Relaxed structures: Fm-3m Rh(111) on P-3m1 ZrTe2(0001)

9 cells of Rh(111) on 4 of ZrTe2(0001), with [01-1] along [11-20]; the film is strained by −0.9% and −0.9% in the plane and +0.7% along its normal. The learned potential PET-MAD placed the film on the substrate, for up to three pairs of terminations. DFT then relaxed up to 6 Å on each side of the interface, with the rest of the substrate held and the rest of the film rigid, and the same atoms of each slab alone.

The interface (Rh54Te16Zr8), relaxed in r2SCAN+rVV10:
78
Lattice="7.977 0 0 -3.9885 6.9083 0 0 0 38.4" pbc="T T F"
Te 1.988 1.147 7.414
Te 5.976 1.147 7.414
Te -0.006 4.601 7.414
Te 3.982 4.601 7.414
Zr 1.981 3.439 9.182
Zr 5.97 3.439 9.182
Zr -0.013 6.893 9.182
Zr 3.975 6.893 9.182
Te -0.012 2.299 10.944
Te 3.977 2.299 10.944
Te -2.006 5.753 10.944
Te 1.982 5.753 10.944
Te 1.98 1.172 14.15
Te 5.976 1.174 14.147
Te -0.013 4.619 14.147
Te 3.992 4.617 14.096
Zr 3.968 0.025 15.869
Zr 1.997 3.507 15.851
Zr 5.928 3.499 15.889
Zr 3.955 6.901 15.853
Te -0.002 2.32 17.558
Te 3.958 2.301 17.732
Te -1.997 5.807 17.733
Te 1.946 5.801 17.731
Rh 1.309 0.029 20.088
Rh 3.986 0.034 20.105
Rh 6.655 0.035 20.09
Rh -0.008 2.34 20.094
Rh 5.314 2.345 20.089
Rh 2.651 2.355 20.088
Rh -1.339 4.637 20.09
Rh 1.331 4.63 20.092
Rh 3.986 4.64 20.148
Rh -0.004 0.798 22.269
Rh 2.652 0.804 22.274
Rh 5.31 0.805 22.274
Rh -1.336 3.107 22.269
Rh 1.329 3.108 22.269
Rh 3.982 3.109 22.298
Rh -2.667 5.409 22.298
Rh -0.008 5.411 22.275
Rh 2.654 5.409 22.303
Rh 1.297 1.587 24.463
Rh 3.961 1.585 24.467
Rh 6.622 1.585 24.461
Rh -0.027 3.886 24.461
Rh 2.632 3.888 24.478
Rh 5.292 3.887 24.475
Rh -1.357 6.191 24.468
Rh 1.306 6.188 24.469
Rh 3.961 6.19 24.479
Rh 1.311 0.045 26.679
Rh 3.97 0.045 26.679
Rh 6.629 0.045 26.679
Rh -0.019 2.348 26.679
Rh 2.64 2.348 26.679
Rh 5.299 2.348 26.679
Rh -1.348 4.651 26.679
Rh 1.311 4.651 26.679
Rh 3.97 4.651 26.679
Rh -0.015 0.806 28.852
Rh 2.644 0.806 28.852
Rh 5.303 0.806 28.852
Rh -1.345 3.108 28.852
Rh 1.315 3.108 28.852
Rh 3.974 3.108 28.852
Rh -2.674 5.411 28.852
Rh -0.015 5.411 28.852
Rh 2.644 5.411 28.852
Rh 1.313 1.575 31.006
Rh 3.972 1.575 31.006
Rh 6.631 1.575 31.006
Rh -0.016 3.878 31.006
Rh 2.643 3.878 31.006
Rh 5.302 3.878 31.006
Rh -1.346 6.181 31.006
Rh 1.313 6.181 31.006
Rh 3.972 6.181 31.006

The strained slab of Fm-3m Rh(111) alone (Rh54), relaxed in r2SCAN+rVV10:
54
Lattice="7.977 0 0 -3.9885 6.9083 0 0 0 24" pbc="T T F"
Rh 1.324 0.043 6.549
Rh 3.983 0.043 6.549
Rh 6.642 0.043 6.549
Rh -0.005 2.346 6.549
Rh 2.654 2.346 6.549
Rh 5.313 2.346 6.549
Rh -1.335 4.648 6.549
Rh 1.324 4.649 6.549
Rh 3.983 4.649 6.549
Rh 0 0.807 8.709
Rh 2.659 0.807 8.708
Rh 5.318 0.807 8.708
Rh -1.329 3.11 8.709
Rh 1.33 3.11 8.709
Rh 3.989 3.11 8.709
Rh -2.659 5.413 8.709
Rh 0 5.413 8.708
Rh 2.659 5.413 8.708
Rh 1.311 1.586 10.896
Rh 3.97 1.586 10.896
Rh 6.629 1.586 10.896
Rh -0.019 3.889 10.896
Rh 2.64 3.889 10.896
Rh 5.299 3.889 10.896
Rh -1.348 6.191 10.896
Rh 1.311 6.191 10.896
Rh 3.97 6.191 10.896
Rh 1.325 0.044 13.107
Rh 3.984 0.044 13.107
Rh 6.643 0.044 13.107
Rh -0.004 2.346 13.107
Rh 2.655 2.346 13.107
Rh 5.314 2.346 13.107
Rh -1.334 4.649 13.107
Rh 1.325 4.649 13.107
Rh 3.984 4.649 13.107
Rh -0.001 0.804 15.279
Rh 2.658 0.804 15.279
Rh 5.317 0.804 15.279
Rh -1.33 3.107 15.279
Rh 1.329 3.107 15.279
Rh 3.988 3.107 15.279
Rh -2.66 5.409 15.279
Rh -0.001 5.409 15.279
Rh 2.658 5.409 15.279
Rh 1.328 1.573 17.433
Rh 3.987 1.573 17.433
Rh 6.646 1.573 17.433
Rh -0.002 3.876 17.433
Rh 2.657 3.876 17.433
Rh 5.316 3.876 17.433
Rh -1.331 6.179 17.433
Rh 1.328 6.179 17.433
Rh 3.987 6.179 17.433
